Relaxed structures from a DFT study of BMe3 adsorbed on hydroxylated monoclinic ZrO2(-111), with 4.5 bridging OH per nm²

They can include metastable forms and reference structures, such as a clean host or a free molecule. Learned potentials proposed many of the starting structures, and made any amorphous part.

A slab (BC3H21O78Zr36), relaxed in r2SCAN+rVV10 with the first 45 atoms held:
139
Lattice="11.9703 0 0 -4.9808 11.1149 0 0 0 31" pbc="T T F"
H 0.136 2.003 5.001
H 6.455 5.707 5.001
H 0.808 9.414 5
H 7.439 2.711 5.131
H 1.79 6.416 5.131
H -3.862 10.115 5.135
O -0.314 2.757 5.399
O 6.005 6.461 5.4
O 0.357 10.167 5.4
O 7.946 3.331 5.665
O 2.297 7.037 5.664
O -3.355 10.739 5.665
O 10.665 0.424 6.316
O 5.014 4.129 6.315
O -0.636 7.834 6.316
O 4.149 0.677 6.63
O 8.146 0.699 6.563
Zr 9.684 2.355 6.648
O -1.501 4.382 6.631
O 2.496 4.404 6.561
Zr 4.033 6.059 6.648
O -3.155 8.109 6.562
O 4.819 8.087 6.63
Zr -1.617 9.764 6.647
Zr 3.741 2.632 7.046
Zr -1.91 6.337 7.046
Zr 4.411 10.042 7.046
Zr 6.226 0.108 7.101
Zr 0.575 3.813 7.1
Zr 6.894 7.518 7.101
O 1.75 2.014 7.175
O 8.07 5.719 7.178
O 2.42 9.424 7.178
Zr 0.501 0.4 7.405
Zr 6.821 4.106 7.405
Zr 1.17 7.811 7.405
O 5.89 2.14 7.743
O 0.24 5.845 7.743
O 6.559 9.55 7.743
O -0.659 2.231 8.026
O 5.661 5.936 8.027
O 0.011 9.641 8.027
O 8.57 3.07 8.241
O 2.919 6.775 8.241
O -2.731 10.48 8.24
O 3.796 3.012 8.991
O -1.848 6.724 8.989
O 4.468 10.433 8.977
O 6.678 0.199 9.311
O 1.037 3.899 9.323
O 7.354 7.6 9.311
O 0.245 0.318 9.546
O 6.563 4.023 9.546
O 0.907 7.722 9.543
Zr 5.559 2.035 9.846
Zr 6.229 9.439 9.837
Zr -0.09 5.737 9.854
O 4.244 0.463 10.021
O -1.404 4.173 10.007
O 4.916 7.87 10.005
Zr -0.28 2.341 10.178
Zr 6.038 6.045 10.172
Zr 0.389 9.746 10.152
Zr 8.62 3.564 10.263
Zr 2.971 7.258 10.258
Zr -2.682 10.965 10.272
O 9.746 1.732 10.425
O 4.091 5.428 10.416
O -1.551 9.14 10.439
Zr 8.422 0.167 10.568
Zr 2.775 3.863 10.593
Zr -2.874 7.565 10.579
O 1.786 1.869 10.892
O 8.101 5.589 10.888
O 2.445 9.285 10.861
O 7.304 2.002 11.105
O 1.652 5.698 11.116
O -3.999 9.398 11.088
O 4.542 2.884 11.448
O 5.178 10.279 11.409
O -1.109 6.599 11.458
O -0.215 2.87 12.196
O 6.095 6.528 12.198
O 0.463 10.27 12.186
O 9.002 3.674 12.393
O 3.349 7.363 12.389
O -2.309 11.057 12.449
O 8.102 0.052 12.669
O 2.445 3.747 12.7
O -3.188 7.481 12.689
Zr 1.536 1.775 13.029
Zr 7.843 5.492 13.036
Zr 2.238 9.179 13.007
O 0.23 0.19 13.117
O 0.921 7.608 13.226
Zr 7.787 2.097 13.323
O 6.593 3.885 13.259
Zr 2.101 5.793 13.33
Zr -3.585 9.485 13.302
Zr 5.249 10.681 13.342
Zr 4.6 3.263 13.39
Zr -1.065 7.02 13.4
O 9.836 1.528 13.777
Zr -1.339 3.569 13.783
O 4.183 5.218 13.797
Zr 4.975 7.251 13.79
O 6.458 8.898 13.763
Zr -0.579 10.968 13.755
O 5.862 1.498 13.85
O 0.179 5.231 13.869
O -1.529 9.022 13.917
O 3.341 1.725 14.115
O -2.319 5.495 14.103
O 3.991 9.177 14.118
O 0.378 2.521 14.748
O 1.151 9.959 14.701
O 6.724 6.295 14.755
O 8.676 3.163 15.02
O 2.984 6.856 15.014
O -3.372 10.514 15.199
H 0.942 0.085 15.331
H 0.872 2.965 15.444
H 8.23 3.902 15.449
H 7.236 6.841 15.367
H 2.534 7.6 15.43
H 1.601 10.443 15.399
H -2.796 7.891 16.02
H -0.679 9.64 16.228
H 3.9 0.282 16.291
B -2.882 10.077 16.679
C -1.291 10.398 16.723
H 7.624 8.356 16.772
C -3.257 8.503 16.811
H 1.474 0.973 17.539
H -4.822 10.904 17.543
H -0.909 10.473 17.747
C -3.737 11.022 17.671
H -2.92 8.073 17.76
H -3.527 10.79 18.72

A slab (BC3H21O78Zr36), relaxed in r2SCAN+rVV10 with the first 45 atoms held:
139
Lattice="11.9703 0 0 -4.9808 11.1149 0 0 0 31" pbc="T T F"
H 0.136 2.003 5.001
H 6.455 5.707 5.001
H 0.808 9.414 5
H 7.439 2.711 5.131
H 1.79 6.416 5.131
H -3.862 10.115 5.135
O -0.314 2.757 5.399
O 6.005 6.461 5.4
O 0.357 10.167 5.4
O 7.946 3.331 5.665
O 2.297 7.037 5.664
O -3.355 10.739 5.665
O 10.665 0.424 6.316
O 5.014 4.129 6.315
O -0.636 7.834 6.316
O 4.149 0.677 6.63
O 8.146 0.699 6.563
Zr 9.684 2.355 6.648
O -1.501 4.382 6.631
O 2.496 4.404 6.561
Zr 4.033 6.059 6.648
O -3.155 8.109 6.562
O 4.819 8.087 6.63
Zr -1.617 9.764 6.647
Zr 3.741 2.632 7.046
Zr -1.91 6.337 7.046
Zr 4.411 10.042 7.046
Zr 6.226 0.108 7.101
Zr 0.575 3.813 7.1
Zr 6.894 7.518 7.101
O 1.75 2.014 7.175
O 8.07 5.719 7.178
O 2.42 9.424 7.178
Zr 0.501 0.4 7.405
Zr 6.821 4.106 7.405
Zr 1.17 7.811 7.405
O 5.89 2.14 7.743
O 0.24 5.845 7.743
O 6.559 9.55 7.743
O -0.659 2.231 8.026
O 5.661 5.936 8.027
O 0.011 9.641 8.027
O 8.57 3.07 8.241
O 2.919 6.775 8.241
O -2.731 10.48 8.24
O 3.809 3.053 8.961
O -1.854 6.728 8.993
O 4.472 10.429 8.998
O 6.69 0.191 9.309
O 1.025 3.91 9.299
O 7.354 7.602 9.334
O 0.234 0.305 9.54
O 6.566 4.021 9.548
O 0.923 7.744 9.544
Zr 5.564 2.028 9.832
Zr -0.095 5.748 9.838
Zr 6.222 9.441 9.869
O 4.238 0.457 9.961
O -1.405 4.177 10.009
O 4.915 7.875 10.011
Zr -0.283 2.334 10.128
Zr 6.056 6.032 10.208
Zr 0.384 9.762 10.16
Zr -2.679 10.958 10.245
Zr 8.613 3.576 10.288
Zr 2.976 7.278 10.258
O 9.76 1.735 10.441
O -1.556 9.135 10.437
Zr 2.762 3.878 10.541
O 4.101 5.438 10.459
Zr 8.444 0.168 10.595
Zr -2.892 7.552 10.613
O 1.767 1.879 10.839
O 8.125 5.58 10.918
O 2.451 9.316 10.908
O 7.31 1.97 11.081
O 1.649 5.726 11.098
O -3.998 9.401 11.126
O 4.419 2.784 11.374
O -1.089 6.607 11.449
O 5.213 10.306 11.49
O -0.192 2.871 12.159
O 6.135 6.637 12.198
O 0.473 10.32 12.181
O 9.052 3.624 12.428
O 3.334 7.402 12.391
O -2.312 11.078 12.376
O 8.181 0.16 12.74
O 2.454 3.789 12.653
O 6.478 3.919 12.703
O -3.201 7.451 12.73
Zr 1.572 1.786 12.977
Zr 2.188 9.248 13.03
Zr 7.817 5.434 13.14
O 0.24 0.235 13.216
Zr 7.652 2.173 13.291
Zr 4.574 3.312 13.272
Zr 2.171 5.833 13.306
O 0.962 7.638 13.336
Zr -3.553 9.505 13.321
Zr -1.05 7.005 13.376
Zr 5.264 10.733 13.456
O 5.782 1.568 13.749
Zr -1.182 3.651 13.7
O 0.247 5.238 13.833
O 4.207 5.25 13.765
Zr 4.996 7.314 13.755
O -1.464 8.959 13.794
O 6.479 8.968 13.811
Zr -0.697 11.008 13.756
O 3.317 1.802 14.091
O -2.244 5.456 14.1
O 3.983 9.211 14.091
O 9.739 1.736 14.175
O 0.506 2.606 14.675
O 7.686 3.782 14.769
O 6.654 6.335 14.764
O 0.991 10.036 14.75
O 3.079 6.865 15.037
O -2.661 10.596 14.999
H 1.012 3.131 15.301
H 0.691 9.295 15.287
H 1.872 0.226 15.415
H 6.511 5.617 15.391
H 8.282 3.761 15.524
H 2.672 7.63 15.456
H 7.818 0.136 15.64
H 11.727 0.405 15.81
B 9.679 1.485 15.751
H 5.409 10.339 15.87
C 10.694 0.253 16.131
H 7.375 1.789 16.051
H 10.148 3.84 16.053
C 8.167 1.038 16.152
C 10.175 2.849 16.554
H -0.775 2.759 16.933
H 10.717 0.205 17.224
H 8.165 0.774 17.216
H 9.533 3.017 17.426

A slab (BC3H21O78Zr36), relaxed in r2SCAN+rVV10 with the first 45 atoms held:
139
Lattice="11.9703 0 0 -4.9808 11.1149 0 0 0 31" pbc="T T F"
H 0.136 2.003 5.001
H 6.455 5.707 5.001
H 0.808 9.414 5
H 7.439 2.711 5.131
H 1.79 6.416 5.131
H -3.862 10.115 5.135
O -0.314 2.757 5.399
O 6.005 6.461 5.4
O 0.357 10.167 5.4
O 7.946 3.331 5.665
O 2.297 7.037 5.664
O -3.355 10.739 5.665
O 10.665 0.424 6.316
O 5.014 4.129 6.315
O -0.636 7.834 6.316
O 4.149 0.677 6.63
O 8.146 0.699 6.563
Zr 9.684 2.355 6.648
O -1.501 4.382 6.631
O 2.496 4.404 6.561
Zr 4.033 6.059 6.648
O -3.155 8.109 6.562
O 4.819 8.087 6.63
Zr -1.617 9.764 6.647
Zr 3.741 2.632 7.046
Zr -1.91 6.337 7.046
Zr 4.411 10.042 7.046
Zr 6.226 0.108 7.101
Zr 0.575 3.813 7.1
Zr 6.894 7.518 7.101
O 1.75 2.014 7.175
O 8.07 5.719 7.178
O 2.42 9.424 7.178
Zr 0.501 0.4 7.405
Zr 6.821 4.106 7.405
Zr 1.17 7.811 7.405
O 5.89 2.14 7.743
O 0.24 5.845 7.743
O 6.559 9.55 7.743
O -0.659 2.231 8.026
O 5.661 5.936 8.027
O 0.011 9.641 8.027
O 8.57 3.07 8.241
O 2.919 6.775 8.241
O -2.731 10.48 8.24
O 3.796 3.011 8.991
O -1.848 6.724 8.989
O 4.468 10.433 8.977
O 6.678 0.199 9.311
O 1.037 3.899 9.323
O 7.354 7.6 9.311
O 0.245 0.318 9.546
O 6.563 4.023 9.546
O 0.907 7.722 9.543
Zr 5.559 2.035 9.846
Zr 6.229 9.439 9.837
Zr -0.09 5.736 9.854
O 4.244 0.463 10.021
O -1.404 4.173 10.007
O 4.916 7.87 10.006
Zr -0.28 2.341 10.178
Zr 6.038 6.045 10.172
Zr 0.39 9.746 10.152
Zr 8.62 3.564 10.263
Zr 2.971 7.257 10.258
Zr -2.682 10.965 10.272
O 9.746 1.732 10.424
O 4.091 5.427 10.416
O -1.551 9.139 10.439
Zr 8.422 0.167 10.568
Zr 2.775 3.862 10.593
Zr -2.874 7.565 10.579
O 1.786 1.869 10.892
O 8.101 5.588 10.888
O 2.446 9.285 10.861
O 7.304 2.001 11.105
O 1.653 5.698 11.116
O -3.999 9.397 11.088
O 4.542 2.883 11.449
O 5.179 10.279 11.409
O -1.108 6.599 11.458
O -0.215 2.869 12.196
O 6.095 6.527 12.198
O 0.463 10.27 12.186
O 9.002 3.673 12.393
O 3.35 7.363 12.389
O -2.309 11.056 12.449
O 8.102 0.052 12.669
O 2.445 3.747 12.7
O -3.188 7.481 12.689
Zr 1.536 1.775 13.03
Zr 7.843 5.492 13.036
Zr 2.238 9.179 13.007
O 0.231 0.19 13.12
O 0.921 7.608 13.226
Zr 7.787 2.097 13.323
O 6.593 3.885 13.259
Zr 2.101 5.793 13.33
Zr -3.585 9.485 13.303
Zr 5.249 10.68 13.342
Zr 4.6 3.262 13.39
Zr -1.064 7.019 13.4
O 9.837 1.528 13.777
Zr -1.339 3.568 13.783
O 4.183 5.218 13.797
Zr 4.975 7.25 13.79
O 6.459 8.898 13.764
Zr -0.579 10.967 13.755
O 5.862 1.497 13.85
O 0.179 5.23 13.869
O -1.528 9.021 13.916
O 3.341 1.724 14.115
O -2.319 5.495 14.103
O 3.992 9.176 14.118
O 0.378 2.521 14.749
O 1.152 9.96 14.7
O 6.724 6.294 14.755
O 8.675 3.163 15.02
O 2.983 6.855 15.015
O -3.369 10.512 15.201
H 0.946 0.083 15.333
H 0.871 2.967 15.444
H 8.229 3.902 15.449
H 7.235 6.841 15.367
H 2.534 7.599 15.43
H 1.602 10.444 15.398
H -2.801 7.888 16.023
H -0.674 9.628 16.235
H 3.911 0.271 16.287
B -2.878 10.075 16.68
C -1.286 10.389 16.724
H 7.623 8.357 16.781
C -3.257 8.502 16.816
H 1.489 0.974 17.542
H -4.813 10.911 17.548
H -0.907 10.47 17.749
C -3.727 11.024 17.674
H -2.917 8.072 17.763
H -3.516 10.791 18.722

A slab (BC3H21O78Zr36), relaxed in r2SCAN+rVV10 with the first 45 atoms held:
139
Lattice="11.9703 0 0 -4.9808 11.1149 0 0 0 31" pbc="T T F"
H 0.136 2.003 5.001
H 6.455 5.707 5.001
H 0.808 9.414 5
H 7.439 2.711 5.131
H 1.79 6.416 5.131
H -3.862 10.115 5.135
O -0.314 2.757 5.399
O 6.005 6.461 5.4
O 0.357 10.167 5.4
O 7.946 3.331 5.665
O 2.297 7.037 5.664
O -3.355 10.739 5.665
O 10.665 0.424 6.316
O 5.014 4.129 6.315
O -0.636 7.834 6.316
O 4.149 0.677 6.63
O 8.146 0.699 6.563
Zr 9.684 2.355 6.648
O -1.501 4.382 6.631
O 2.496 4.404 6.561
Zr 4.033 6.059 6.648
O -3.155 8.109 6.562
O 4.819 8.087 6.63
Zr -1.617 9.764 6.647
Zr 3.741 2.632 7.046
Zr -1.91 6.337 7.046
Zr 4.411 10.042 7.046
Zr 6.226 0.108 7.101
Zr 0.575 3.813 7.1
Zr 6.894 7.518 7.101
O 1.75 2.014 7.175
O 8.07 5.719 7.178
O 2.42 9.424 7.178
Zr 0.501 0.4 7.405
Zr 6.821 4.106 7.405
Zr 1.17 7.811 7.405
O 5.89 2.14 7.743
O 0.24 5.845 7.743
O 6.559 9.55 7.743
O -0.659 2.231 8.026
O 5.661 5.936 8.027
O 0.011 9.641 8.027
O 8.57 3.07 8.241
O 2.919 6.775 8.241
O -2.731 10.48 8.24
O 3.798 3.013 8.988
O -1.851 6.721 8.985
O 4.467 10.423 8.992
O 6.689 0.196 9.321
O 1.036 3.9 9.316
O 7.352 7.609 9.317
O 0.241 0.316 9.546
O 6.56 4.018 9.546
O 0.911 7.725 9.546
Zr 5.563 2.03 9.845
Zr -0.087 5.735 9.842
Zr 6.228 9.444 9.85
O 4.248 0.464 10.009
O -1.406 4.169 10.002
O 4.915 7.874 10.012
Zr -0.284 2.341 10.167
Zr 6.035 6.046 10.17
Zr 0.388 9.75 10.172
Zr 8.62 3.559 10.259
Zr 2.969 7.263 10.264
Zr -2.679 10.968 10.26
O 9.743 1.727 10.42
O 4.091 5.432 10.423
O -1.557 9.136 10.422
Zr 8.429 0.156 10.594
Zr 2.775 3.864 10.584
Zr -2.877 7.569 10.578
O 1.779 1.875 10.882
O 8.092 5.585 10.874
O 2.446 9.284 10.888
O 7.305 1.992 11.115
O 1.654 5.701 11.108
O -3.996 9.407 11.107
O 4.541 2.881 11.442
O -1.118 6.577 11.435
O 5.205 10.286 11.455
O -0.213 2.856 12.185
O 6.088 6.534 12.201
O 0.445 10.25 12.198
O 8.989 3.679 12.388
O 3.357 7.376 12.405
O -2.303 11.074 12.393
O 8.09 0.039 12.702
O 2.449 3.756 12.689
O -3.205 7.457 12.68
Zr 1.526 1.782 13.021
Zr 7.847 5.487 13.017
Zr 2.197 9.191 13.03
O 0.268 0.179 13.245
O 0.932 7.587 13.218
Zr 7.761 2.086 13.317
O 6.588 3.879 13.256
Zr 2.109 5.791 13.321
Zr -3.536 9.493 13.313
Zr 4.599 3.264 13.381
Zr -1.053 6.97 13.371
Zr 5.271 10.676 13.402
O 9.841 1.541 13.719
Zr -1.35 3.553 13.768
O 4.187 5.224 13.814
Zr 4.975 7.243 13.798
O -1.47 8.925 13.79
O 6.513 8.887 13.831
Zr -0.681 10.954 13.785
O 5.837 1.492 13.866
O 0.191 5.203 13.865
O 3.319 1.766 14.118
O -2.329 5.471 14.117
O 3.991 9.176 14.16
O 0.379 2.562 14.758
O 6.721 6.248 14.756
O 1.036 9.944 14.753
O 8.666 3.115 15.032
O 2.942 6.837 15.03
O -2.664 10.548 15.028
H 0.888 3.185 15.288
H 7.232 6.841 15.316
H 1.869 0.191 15.421
H 8.213 3.861 15.442
H 2.473 7.588 15.412
H 1.55 10.486 15.362
H 6.517 10.634 15.841
H 10.184 0.748 15.954
C 5.631 10.959 16.398
H 6.18 8.199 16.66
H 7.784 0.013 16.779
H 4.513 7.562 16.815
B 4.63 9.813 16.787
C 5.191 8.377 17.087
H 2.43 9.399 17.077
C 3.167 10.192 17.218
H 11.023 0.186 17.36
H 5.309 8.293 18.176
H 3.197 10.376 18.301

The free adsorbate (BC3H9), relaxed in r2SCAN+rVV10:
13
BC3H9
B -0.005 0.001 -0.011
C -1.512 -0.395 -0.176
H -2.209 0.441 -0.254
H -1.799 -0.975 0.711
H -1.672 -1.076 -1.017
C 1.112 -1.097 -0.088
H 1.963 -0.767 -0.692
H 1.525 -1.228 0.921
H 0.787 -2.077 -0.441
C 0.393 1.494 0.25
H 0.318 2.011 -0.717
H 1.41 1.65 0.613
H -0.31 2.016 0.903
